Relaxed structures from a DFT study of a regular Si-Si bond near the interface of SiO2 on Si0.5Ge0.5(001) strained to Si

They can include metastable forms and reference structures, such as a clean host or a free molecule. Learned potentials proposed many of the starting structures, and made any amorphous part.

A periodic cell (Ge44H6O69Si89, charge +1, net moment 1 μB), relaxed in r2SCAN:
208
Lattice="10.8886 0 0 0 10.8886 0 0.5626 0.159 30.5215" pbc="T T T"
O 2.865 8.17 0.125
O 8.382 2.68 0.245
Si 4.399 4.143 0.63
Si 1.69 7.097 0.567
Si 3.938 9.331 0.61
Si 1.318 1.256 0.699
Si 7.499 7.358 0.747
Si 9.141 9.105 0.736
Si 7.291 1.551 0.755
Si 9.444 3.8 0.829
Si 2.796 5.403 1.847
Ge 5.622 8.242 1.927
Ge 5.729 2.805 2.042
Si 8.309 5.509 1.986
Ge 0.142 8.24 1.95
Si 2.817 10.892 1.984
Si 8.287 10.83 2.102
Ge 0.112 2.658 2.16
Ge 4.223 1.397 3.342
Ge 4.205 6.775 3.28
Si 1.536 4.101 3.381
Ge 9.716 6.803 3.411
Si 1.495 9.566 3.407
Ge 9.626 1.281 3.535
Si 7.022 4.172 3.46
Si 6.883 9.566 3.466
Si 2.881 8.188 4.717
Si 2.894 2.78 4.764
Si 8.328 2.778 4.834
Ge 0.173 5.411 4.835
Ge 5.554 5.449 4.808
Si 8.314 8.209 4.772
Ge 0.151 10.826 4.9
Ge 5.535 10.91 4.851
Ge 1.554 1.397 6.192
Ge 6.968 1.409 6.222
Si 4.196 4.099 6.212
Si 9.666 4.082 6.237
Ge 1.573 6.833 6.189
Ge 6.978 6.839 6.189
Si 4.16 9.521 6.194
Si 9.622 9.507 6.245
Ge 0.169 2.757 7.632
Ge 5.59 2.791 7.627
Si 2.872 5.439 7.614
Si 8.3 5.43 7.588
Ge 0.16 8.193 7.613
Ge 5.589 8.227 7.602
Si 2.839 10.867 7.593
Si 8.299 10.885 7.615
Ge 4.179 1.372 8.972
Ge 9.645 1.37 9.033
Si 1.544 4.101 9.022
Si 6.983 4.122 9.026
Ge 4.217 6.822 9.023
Ge 9.645 6.8 8.991
Si 1.525 9.542 9.024
Si 6.966 9.56 9.017
Si 2.89 2.763 10.401
Si 8.317 2.791 10.423
Ge 5.605 5.44 10.449
Ge 11.028 5.422 10.405
Si 2.884 8.222 10.419
Si 8.304 8.186 10.38
Ge 11.021 10.847 10.442
Ge 5.558 10.902 10.387
Ge 1.565 1.365 11.797
Ge 6.916 1.425 11.786
Si 4.212 4.089 11.828
Si 9.641 4.138 11.836
Ge 1.552 6.797 11.796
Si 9.607 9.491 11.807
Si 4.226 9.566 11.819
Ge 7.004 6.835 11.858
Ge 11.088 2.806 13.148
Si 8.206 10.848 13.109
Si 2.909 5.437 13.22
Ge 11.004 8.134 13.197
Ge 5.621 8.26 13.236
Si 2.925 10.913 13.229
Ge 5.593 2.819 13.289
Si 8.33 5.462 13.301
Ge 9.561 1.404 14.369
Si 1.584 9.467 14.504
Si 1.572 4.093 14.597
Ge 4.254 6.85 14.619
Ge 4.235 1.396 14.709
Si 6.972 4.168 14.722
Si 6.97 9.597 14.684
Ge 9.677 6.805 14.775
Si 10.67 10.525 15.388
Si 8.27 2.632 15.943
Si 2.773 8.122 15.991
Si 2.852 2.767 16.072
Ge 11.071 5.291 16.102
Si 8.389 8.356 16.119
Ge 5.683 5.617 16.154
Ge 5.56 10.863 16.164
O 1.87 1.732 16.967
O 10.708 10.897 17.126
Si 9.983 3.481 17.244
Si 7.19 1.169 17.438
Si 4.031 4.43 17.385
Si 1.725 6.53 17.394
Si 3.94 9.566 17.374
Si 0.418 1.589 17.663
Ge 6.927 7.182 17.742
Si 9.367 9.85 17.655
O 2.9 5.508 17.915
H 3.008 10.513 18.047
O 8.282 10.975 18.06
H 9.611 3.847 18.627
O 6.698 2.047 18.709
O 4.849 3.91 18.69
O 1.033 7.241 18.688
Si 5.321 8.536 18.903
O 9.948 9.016 18.905
O 0.457 1.24 19.212
Si 6.215 3.422 19.408
O 7.432 4.505 19.376
O 9.557 6.402 19.459
Si 10.608 7.642 19.533
Si 7.962 6.034 19.654
O 5.923 9.825 19.741
O 4.729 7.495 20.031
Si 10.954 1.175 20.776
O 5.812 3.127 20.922
O 9.346 1.062 21.009
O 11.064 8.047 21.024
O 7.741 6.311 21.247
O 4.69 0.774 21.317
Si 5.641 10.365 21.255
O 0.732 10.694 21.337
O 0.624 2.533 21.397
O 3.236 2.9 21.574
Si 4.539 7.628 21.648
Si 4.716 2.321 21.797
O 7.058 10.785 21.877
O 1.586 4.906 21.994
O 3.021 7.21 22.005
O 4.895 9.162 22.05
Si 10.961 9.357 21.985
Si 8.607 0.167 22.16
Si 1.792 3.295 22.205
O 9.379 9.632 22.223
O 5.516 6.641 22.457
Si 7.013 6.092 22.692
Si 2.352 6.023 22.882
O 7.006 4.532 23.14
O 5.237 2.506 23.317
O 0.828 9.09 23.372
O 8.757 0.941 23.557
O 3.53 5.212 23.638
O 1.612 2.792 23.721
O 7.686 6.957 23.881
O 1.399 6.633 24.024
Si 6.244 3.488 24.133
H 2.073 3.231 24.444
Si 0.679 7.982 24.54
O 10.024 7.646 24.754
Si 8.134 1.198 25.02
O 7.261 2.559 24.968
O 5.394 4.36 25.199
Si 3.971 5.113 25.183
Si 8.572 7.182 25.22
O 7.226 10.798 25.436
O 2.797 4.208 25.85
O 4.084 6.579 25.834
O 1.311 8.529 25.901
O 9.38 1.424 26.022
O 8.676 5.775 26.03
O 7.985 8.355 26.179
O 5.467 8.837 26.212
H 2.799 10.543 26.3
Si 6.916 9.549 26.431
O 0.798 2.695 26.689
Si 4.585 7.669 26.927
Si 2.155 9.406 26.967
Si 2.079 3.563 27.148
Si 10.195 2.229 27.156
O 9.377 3.593 27.497
Si 8.987 5.17 27.501
O 3.295 8.402 27.577
O 3.166 2.607 27.858
O 5.321 4.171 27.933
O 6.956 10.167 27.934
O 5.466 6.849 28.022
O 1.683 4.778 28.124
O 10.226 6.026 28.141
O 1.156 9.97 28.11
O 5.44 1.467 28.239
O 10.382 1.184 28.386
O 7.647 5.344 28.384
Si 4.618 2.827 28.527
Si 6.058 5.46 28.613
Si 6.195 0.238 28.991
Si 0.606 5.552 29.042
Si 11.042 10.767 29.095
O 9.924 9.74 29.679
O 1.405 6.761 29.763
H 7.762 7.29 29.838
O 5.113 10.23 29.804
O 7.274 0.917 29.976
O 4.465 3.119 30.116
O 10.91 4.506 30.115
H 2.437 2.292 30.192
O 5.761 5.401 30.214
O 0.931 0.337 30.433

A periodic cell (Ge44H6O69Si89, charge +1, net moment 1 μB), relaxed in r2SCAN:
208
Lattice="10.8886 0 0 0 10.8886 0 0.5626 0.159 30.5215" pbc="T T T"
O 2.853 8.155 0.141
O 8.371 2.662 0.257
Si 4.389 4.141 0.615
Si 1.683 7.077 0.576
Si 3.929 9.315 0.616
Si 1.306 1.226 0.691
Si 7.49 7.337 0.749
Si 9.126 9.095 0.731
Si 7.276 1.532 0.752
Si 9.444 3.776 0.83
Si 2.796 5.39 1.869
Ge 5.614 8.22 1.937
Ge 5.708 2.79 2.04
Si 8.305 5.488 1.994
Ge 0.126 8.224 1.958
Si 2.804 10.873 1.999
Si 8.276 10.812 2.116
Ge 0.106 2.626 2.169
Ge 4.199 6.76 3.299
Ge 4.211 1.382 3.352
Si 1.528 4.077 3.387
Ge 9.706 6.785 3.422
Si 1.482 9.544 3.416
Ge 9.618 1.261 3.547
Si 7.01 4.149 3.459
Si 6.872 9.544 3.475
Si 2.869 8.169 4.747
Si 2.881 2.758 4.793
Ge 5.552 5.43 4.832
Si 8.299 8.185 4.799
Si 8.313 2.758 4.857
Ge 0.166 5.389 4.851
Ge 0.141 10.8 4.929
Ge 5.526 10.892 4.869
Ge 1.542 1.373 6.221
Ge 6.956 1.385 6.244
Si 4.19 4.08 6.231
Ge 1.562 6.808 6.212
Ge 6.968 6.816 6.222
Si 4.15 9.507 6.214
Si 9.659 4.062 6.253
Si 9.606 9.48 6.269
Si 8.298 5.403 7.629
Ge 0.144 8.162 7.649
Ge 5.568 8.207 7.641
Si 2.836 10.848 7.638
Ge 0.152 2.735 7.672
Ge 5.579 2.768 7.663
Si 2.866 5.417 7.652
Si 8.284 10.861 7.654
Ge 4.175 1.355 9.019
Ge 9.644 6.763 9.036
Si 1.505 9.522 9.05
Ge 9.629 1.345 9.07
Si 1.542 4.075 9.055
Si 6.979 4.09 9.061
Ge 4.199 6.804 9.064
Si 6.942 9.542 9.055
Si 8.293 8.165 10.409
Si 2.881 2.741 10.462
Si 8.298 2.75 10.487
Ge 5.6 5.415 10.486
Ge 11.031 5.379 10.466
Si 2.848 8.203 10.468
Ge 11.021 10.839 10.49
Ge 5.548 10.889 10.46
Si 9.591 9.477 11.826
Ge 1.556 1.353 11.864
Ge 6.907 1.4 11.885
Si 4.218 4.068 11.876
Si 9.658 4.064 11.891
Ge 1.536 6.774 11.857
Ge 7.002 6.811 11.881
Si 4.165 9.569 11.865
Ge 10.953 8.111 13.226
Ge 5.581 8.242 13.219
Si 8.214 10.801 13.188
Ge 11.064 2.723 13.283
Si 2.908 5.409 13.273
Si 8.339 5.413 13.305
Si 2.861 10.886 13.34
Ge 5.557 2.792 13.392
Ge 9.596 1.245 14.514
Ge 4.265 6.846 14.641
Si 1.455 9.438 14.566
Si 1.589 4.072 14.668
Si 6.912 9.537 14.687
Ge 4.168 1.391 14.838
Si 7.016 4.146 14.759
Ge 9.639 6.775 14.778
Si 10.931 10.718 15.874
Si 8.372 2.655 15.984
Si 2.799 8.165 15.983
Ge 11.127 5.38 16.112
Ge 5.816 5.711 16.14
Si 8.264 8.234 16.1
Si 3.021 2.991 16.238
Ge 5.613 10.883 16.197
O 1.079 0.896 16.561
Si 10.078 3.602 17.265
Si 7.314 1.161 17.441
Si 4.235 4.596 17.378
Si 1.83 6.577 17.413
Si 3.973 9.598 17.375
Si 9.441 9.749 17.39
Si 0.803 1.991 17.729
O 2.297 2.645 17.723
Ge 6.947 7.18 17.794
O 3.069 5.63 17.921
O 8.411 10.924 17.925
H 3.053 10.554 18.054
H 9.65 3.994 18.619
O 6.813 2.005 18.741
O 5.021 3.966 18.653
O 1.117 7.207 18.73
O 10.003 8.956 18.71
Si 5.339 8.554 18.908
O 11.217 1.171 19.038
Si 6.331 3.401 19.407
O 7.555 4.475 19.427
O 9.605 6.408 19.475
Si 10.645 7.665 19.467
Si 8.024 6.024 19.671
O 5.937 9.853 19.736
O 4.763 7.522 20.052
Si 10.939 1.226 20.631
O 5.868 3.107 20.908
O 9.35 1.175 20.994
O 11.054 8.132 20.957
O 0.693 2.606 21.138
Si 5.65 10.41 21.241
O 4.658 0.791 21.303
O 7.754 6.331 21.252
O 0.721 10.773 21.261
O 3.275 2.98 21.517
Si 4.572 7.667 21.662
Si 4.726 2.345 21.758
O 7.055 10.894 21.846
O 1.597 4.973 21.891
Si 10.95 9.439 21.909
O 3.044 7.275 22.011
Si 8.609 0.258 22.122
Si 1.791 3.353 22.052
O 4.95 9.195 22.064
O 9.37 9.717 22.158
O 5.527 6.664 22.483
Si 7.026 6.107 22.692
Si 2.333 6.072 22.825
O 7.009 4.547 23.147
O 5.218 2.529 23.292
O 0.802 9.161 23.307
O 8.746 0.983 23.552
O 1.511 2.826 23.551
O 3.477 5.239 23.614
O 1.341 6.679 23.94
O 7.713 6.966 23.881
Si 6.22 3.504 24.117
H 1.97 3.226 24.298
Si 0.674 8.05 24.471
O 10.027 7.741 24.774
Si 8.1 1.209 25.006
O 7.217 2.566 24.974
Si 3.927 5.119 25.15
O 5.357 4.38 25.172
Si 8.59 7.213 25.216
O 7.2 10.798 25.417
O 2.763 4.193 25.81
O 4.032 6.574 25.832
O 1.371 8.59 25.808
O 9.329 1.425 26.036
O 8.727 5.805 26.026
O 7.961 8.357 26.187
O 5.442 8.829 26.197
Si 6.888 9.55 26.411
H 2.816 10.6 26.359
O 0.775 2.671 26.657
Si 4.552 7.665 26.91
Si 2.153 9.43 26.944
Si 10.172 2.227 27.146
Si 2.05 3.552 27.107
O 9.382 3.606 27.501
Si 8.983 5.183 27.496
O 3.272 8.411 27.571
O 3.136 2.609 27.843
O 5.3 4.161 27.921
O 6.921 10.168 27.919
O 5.429 6.844 28.012
O 1.64 4.766 28.086
O 1.105 9.942 28.075
O 10.197 6.033 28.195
O 5.406 1.461 28.254
O 7.621 5.348 28.348
O 10.369 1.187 28.386
Si 4.585 2.827 28.515
Si 6.034 5.456 28.589
Si 6.171 0.231 28.986
Si 0.596 5.529 29.044
Si 11.023 10.756 29.074
O 9.902 9.74 29.68
O 1.416 6.721 29.774
H 7.752 7.261 29.842
O 5.103 10.219 29.816
O 7.259 0.903 29.974
O 4.428 3.129 30.107
O 10.925 4.471 30.124
H 2.432 2.273 30.2
O 5.754 5.392 30.198
O 0.936 0.307 30.41

A periodic cell (Ge44H6O69Si89, charge +2), relaxed in r2SCAN:
208
Lattice="10.8886 0 0 0 10.8886 0 0.5626 0.159 30.5215" pbc="T T T"
O 2.86 8.172 0.129
O 8.381 2.679 0.247
Si 1.687 7.094 0.549
Si 4.396 4.14 0.608
Si 3.939 9.33 0.595
Si 1.312 1.244 0.677
Si 7.292 1.545 0.737
Si 7.493 7.349 0.729
Si 9.134 9.101 0.711
Si 9.451 3.798 0.814
Si 2.8 5.403 1.847
Ge 0.134 8.236 1.941
Ge 5.622 8.235 1.921
Ge 5.721 2.797 2.033
Si 8.307 5.505 1.981
Si 2.817 10.891 1.979
Si 8.292 10.824 2.1
Ge 0.121 2.652 2.152
Ge 4.221 1.395 3.334
Ge 4.204 6.774 3.271
Si 1.536 4.099 3.37
Si 7.018 4.163 3.441
Ge 9.714 6.801 3.402
Si 1.491 9.561 3.388
Ge 9.629 1.284 3.52
Si 6.882 9.562 3.454
Si 2.878 8.185 4.723
Si 2.891 2.775 4.769
Si 8.323 2.775 4.839
Ge 0.173 5.409 4.832
Ge 5.556 5.449 4.807
Si 8.312 8.205 4.776
Ge 5.536 10.908 4.85
Ge 0.15 10.819 4.9
Ge 1.55 1.389 6.186
Ge 6.964 1.402 6.221
Si 4.195 4.099 6.205
Si 9.666 4.082 6.23
Ge 1.569 6.827 6.186
Ge 6.978 6.834 6.185
Si 4.16 9.521 6.189
Si 9.617 9.505 6.244
Ge 0.164 2.749 7.633
Ge 5.586 2.789 7.634
Si 2.872 5.437 7.624
Si 8.301 5.429 7.596
Ge 0.159 8.188 7.621
Ge 5.585 8.222 7.605
Si 2.84 10.864 7.603
Si 8.296 10.883 7.629
Ge 4.175 1.373 8.977
Ge 9.642 1.371 9.038
Si 1.538 4.093 9.018
Si 6.979 4.123 9.026
Ge 4.216 6.823 9.024
Ge 9.641 6.799 8.997
Si 1.523 9.539 9.027
Si 6.956 9.555 9.021
Si 2.883 2.761 10.414
Si 8.312 2.795 10.431
Ge 11.025 5.412 10.411
Si 2.884 8.221 10.431
Si 8.296 8.183 10.39
Ge 5.548 10.9 10.402
Ge 5.602 5.441 10.46
Ge 11.018 10.846 10.452
Ge 1.562 1.36 11.807
Ge 6.913 1.428 11.785
Si 4.212 4.083 11.835
Ge 1.563 6.779 11.789
Si 9.606 9.483 11.811
Si 4.216 9.563 11.84
Si 9.638 4.133 11.851
Ge 7 6.834 11.868
Si 8.205 10.854 13.107
Ge 11.085 2.797 13.168
Si 2.914 5.432 13.232
Ge 11.015 8.113 13.18
Ge 5.591 2.813 13.299
Si 8.323 5.46 13.317
Ge 5.62 8.259 13.253
Si 2.906 10.911 13.258
Ge 9.56 1.385 14.389
Si 1.546 9.462 14.515
Si 1.568 4.095 14.608
Ge 4.25 6.849 14.631
Ge 4.229 1.398 14.721
Si 6.962 4.168 14.735
Si 6.968 9.619 14.684
Ge 9.692 6.802 14.769
Si 10.562 10.427 15.4
Si 8.263 2.628 15.947
Si 2.759 8.127 15.989
Si 2.847 2.77 16.088
Ge 11.066 5.29 16.119
Si 8.472 8.445 16.082
Ge 5.689 5.632 16.17
Ge 5.551 10.864 16.177
O 1.861 1.716 16.952
O 10.673 10.878 17.126
Si 9.979 3.469 17.25
Si 4.026 4.446 17.408
Si 1.716 6.546 17.404
Si 3.934 9.558 17.377
Si 7.175 1.182 17.453
Si 0.41 1.564 17.651
Ge 6.972 7.209 17.732
Si 9.346 9.872 17.726
O 2.89 5.523 17.922
O 8.261 0.111 18.106
H 3.007 10.503 18.058
H 9.608 3.831 18.634
O 6.669 2.073 18.702
O 4.836 3.941 18.718
O 1.026 7.276 18.685
Si 5.339 8.541 18.899
O 9.924 9.025 18.961
O 0.453 1.206 19.196
Si 6.209 3.446 19.421
O 7.43 4.523 19.367
O 9.574 6.4 19.474
Si 10.612 7.649 19.562
Si 7.975 6.044 19.662
O 5.917 9.845 19.726
O 4.762 7.492 20.025
Si 10.968 1.175 20.769
O 5.827 3.142 20.937
O 9.361 1.067 21.009
O 11.082 8.051 21.048
Si 5.65 10.375 21.248
O 4.705 0.786 21.322
O 7.752 6.315 21.252
O 0.75 10.703 21.347
O 0.646 2.547 21.351
O 3.251 2.913 21.578
Si 4.556 7.632 21.642
Si 4.728 2.332 21.807
O 7.075 10.781 21.858
O 1.596 4.919 21.972
O 3.035 7.217 21.989
O 4.908 9.167 22.038
Si 10.979 9.37 22.003
Si 8.617 0.175 22.16
Si 1.797 3.307 22.184
O 9.397 9.646 22.239
O 5.526 6.645 22.46
Si 7.022 6.097 22.696
Si 2.361 6.031 22.864
O 7.02 4.539 23.151
O 5.247 2.512 23.327
O 0.843 9.105 23.393
O 8.746 0.96 23.553
O 3.536 5.217 23.627
O 1.59 2.805 23.697
O 7.694 6.969 23.88
O 1.412 6.639 24.012
Si 6.252 3.498 24.142
H 2.061 3.233 24.421
Si 0.692 7.98 24.543
O 10.039 7.638 24.76
Si 8.129 1.204 25.018
O 7.263 2.57 24.989
O 5.398 4.376 25.201
Si 3.97 5.117 25.172
Si 8.582 7.185 25.217
O 7.22 10.801 25.43
O 2.8 4.201 25.834
O 4.067 6.578 25.84
O 1.321 8.509 25.915
O 9.375 1.412 26.027
O 8.673 5.776 26.028
O 7.999 8.36 26.178
O 5.475 8.827 26.198
H 2.796 10.544 26.292
Si 6.92 9.546 26.415
O 0.798 2.686 26.675
Si 4.588 7.668 26.918
Si 2.165 9.404 26.964
Si 10.196 2.225 27.146
Si 2.078 3.556 27.126
O 9.384 3.59 27.497
Si 8.986 5.165 27.492
O 3.312 8.414 27.585
O 3.161 2.601 27.848
O 5.319 4.167 27.93
O 6.954 10.159 27.925
O 5.471 6.848 28.017
O 1.681 4.77 28.108
O 10.22 6.025 28.144
O 1.169 9.967 28.116
O 5.441 1.467 28.239
O 10.39 1.188 28.388
O 7.649 5.334 28.386
Si 4.612 2.825 28.513
Si 6.059 5.457 28.599
Si 6.197 0.233 28.974
Si 0.608 5.546 29.023
Si 11.043 10.763 29.082
O 9.918 9.734 29.662
O 1.411 6.753 29.75
H 7.755 7.275 29.823
O 5.117 10.23 29.801
O 7.279 0.905 29.968
O 4.448 3.118 30.108
O 10.923 4.505 30.112
H 2.426 2.269 30.16
O 5.762 5.398 30.206
O 0.911 0.319 30.445

A periodic cell (Ge44H6O69Si89, charge +2), relaxed in r2SCAN:
208
Lattice="10.8886 0 0 0 10.8886 0 0.5626 0.159 30.5215" pbc="T T T"
O 2.849 8.16 0.143
O 8.369 2.663 0.259
Si 4.386 4.141 0.597
Si 1.679 7.077 0.56
Si 3.93 9.319 0.602
Si 1.302 1.22 0.674
Si 7.276 1.53 0.739
Si 7.485 7.332 0.736
Si 9.122 9.094 0.714
Si 9.446 3.778 0.818
Si 2.798 5.393 1.865
Ge 0.12 8.224 1.95
Ge 5.613 8.218 1.93
Ge 5.703 2.787 2.031
Si 8.302 5.488 1.99
Si 2.804 10.875 1.991
Si 8.28 10.811 2.112
Ge 0.112 2.626 2.158
Ge 4.21 1.382 3.343
Ge 4.2 6.762 3.289
Si 1.529 4.077 3.376
Si 7.007 4.145 3.445
Ge 9.705 6.785 3.414
Si 1.481 9.543 3.4
Ge 9.623 1.265 3.534
Si 6.873 9.543 3.465
Si 2.868 8.169 4.747
Si 2.88 2.757 4.792
Ge 0.168 5.389 4.846
Ge 5.555 5.433 4.827
Si 8.299 8.184 4.799
Si 8.312 2.757 4.856
Ge 0.142 10.799 4.924
Ge 5.527 10.892 4.864
Ge 1.541 1.37 6.214
Ge 6.955 1.382 6.237
Si 4.192 4.082 6.22
Si 9.661 4.064 6.243
Ge 1.561 6.805 6.205
Ge 6.968 6.814 6.217
Si 4.153 9.509 6.206
Si 9.608 9.483 6.261
Si 8.302 5.403 7.633
Ge 5.567 8.206 7.642
Si 2.84 10.848 7.642
Ge 0.151 2.734 7.673
Ge 5.579 2.768 7.664
Si 2.869 5.418 7.655
Ge 0.146 8.161 7.651
Si 8.286 10.862 7.657
Ge 4.177 1.359 9.017
Si 1.544 4.073 9.049
Ge 9.645 6.766 9.035
Si 1.507 9.522 9.046
Ge 9.63 1.347 9.069
Si 6.98 4.09 9.057
Ge 4.2 6.805 9.063
Si 6.942 9.541 9.05
Si 8.292 8.165 10.417
Si 2.882 2.741 10.471
Si 8.298 2.751 10.495
Ge 5.604 5.417 10.492
Ge 11.035 5.381 10.471
Si 2.848 8.203 10.477
Ge 11.024 10.84 10.495
Ge 5.551 10.89 10.466
Si 9.594 9.478 11.827
Ge 1.557 1.352 11.866
Ge 6.906 1.402 11.889
Si 4.22 4.07 11.877
Si 9.66 4.066 11.891
Ge 1.537 6.772 11.862
Ge 7.003 6.811 11.885
Si 4.166 9.571 11.865
Ge 10.953 8.111 13.237
Ge 5.58 8.243 13.232
Si 8.216 10.802 13.196
Ge 11.064 2.722 13.295
Si 2.911 5.41 13.285
Si 8.342 5.414 13.317
Ge 5.557 2.793 13.403
Si 2.864 10.887 13.351
Ge 9.593 1.248 14.521
Si 1.457 9.439 14.571
Si 1.589 4.071 14.674
Ge 4.263 6.848 14.65
Si 6.915 9.54 14.694
Ge 4.168 1.393 14.843
Si 7.017 4.149 14.767
Ge 9.64 6.775 14.787
Si 10.932 10.72 15.883
Si 8.374 2.657 15.998
Si 2.798 8.167 15.995
Ge 11.129 5.379 16.125
Si 8.264 8.236 16.113
Ge 5.818 5.715 16.152
Ge 5.615 10.885 16.206
Si 3.022 2.993 16.253
O 1.078 0.908 16.553
Si 10.08 3.604 17.279
Si 4.237 4.599 17.392
Si 1.831 6.58 17.428
Si 3.974 9.602 17.382
Si 9.445 9.751 17.404
Si 7.314 1.163 17.454
Si 0.805 1.987 17.74
O 2.299 2.643 17.731
Ge 6.951 7.18 17.805
O 3.071 5.633 17.927
O 8.411 10.924 17.929
H 3.053 10.561 18.055
H 9.654 3.998 18.632
O 6.811 2.005 18.75
O 5.025 3.965 18.659
O 1.117 7.211 18.739
O 10.006 8.956 18.717
Si 5.339 8.557 18.918
O 11.214 1.155 19.034
Si 6.334 3.402 19.421
O 7.559 4.474 19.424
O 9.606 6.41 19.476
Si 10.646 7.666 19.482
Si 8.029 6.019 19.682
O 5.937 9.857 19.736
O 4.76 7.522 20.05
Si 10.942 1.221 20.633
O 5.871 3.112 20.919
O 9.352 1.171 20.993
O 11.053 8.133 20.969
O 0.7 2.606 21.118
Si 5.652 10.412 21.245
O 4.663 0.795 21.301
O 7.753 6.327 21.257
O 0.726 10.771 21.264
O 3.277 2.983 21.513
Si 4.566 7.668 21.664
Si 4.726 2.348 21.765
O 7.059 10.888 21.847
O 1.595 4.972 21.886
Si 10.955 9.441 21.923
Si 1.79 3.352 22.045
O 3.039 7.275 22.007
Si 8.612 0.259 22.127
O 4.946 9.197 22.061
O 9.375 9.72 22.17
O 5.524 6.664 22.48
Si 7.02 6.106 22.697
Si 2.331 6.069 22.822
O 7.003 4.547 23.152
O 5.215 2.528 23.299
O 0.81 9.16 23.318
O 1.502 2.818 23.539
O 8.745 0.993 23.552
O 3.48 5.238 23.608
O 1.346 6.675 23.943
O 7.706 6.969 23.881
Si 6.217 3.504 24.123
H 1.961 3.212 24.288
Si 0.675 8.043 24.474
O 10.026 7.732 24.768
Si 8.097 1.211 25.006
O 7.214 2.568 24.982
Si 3.924 5.119 25.145
O 5.353 4.381 25.178
Si 8.588 7.211 25.213
O 7.199 10.797 25.412
O 2.758 4.194 25.803
O 4.026 6.573 25.833
O 1.361 8.576 25.821
O 9.323 1.421 26.043
O 8.721 5.801 26.023
O 7.965 8.355 26.187
O 5.443 8.826 26.189
H 2.808 10.596 26.341
Si 6.889 9.547 26.401
O 0.772 2.668 26.653
Si 4.551 7.667 26.903
Si 2.154 9.428 26.937
Si 10.169 2.227 27.143
Si 2.048 3.55 27.096
O 9.383 3.606 27.506
Si 8.981 5.181 27.49
O 3.277 8.418 27.571
O 3.134 2.607 27.835
O 5.298 4.164 27.921
O 6.92 10.164 27.913
O 5.429 6.848 28.011
O 1.642 4.76 28.084
O 1.116 9.947 28.079
O 10.194 6.034 28.191
O 5.409 1.466 28.254
O 10.371 1.192 28.391
O 7.622 5.349 28.352
Si 4.582 2.828 28.505
Si 6.034 5.46 28.58
Si 6.173 0.23 28.972
Si 0.596 5.529 29.03
Si 11.022 10.756 29.065
O 9.899 9.735 29.669
O 1.416 6.722 29.765
H 7.748 7.253 29.831
O 5.105 10.222 29.811
O 7.263 0.895 29.969
O 4.416 3.13 30.1
O 10.928 4.479 30.124
H 2.424 2.257 30.172
O 5.753 5.394 30.194
O 0.92 0.296 30.421
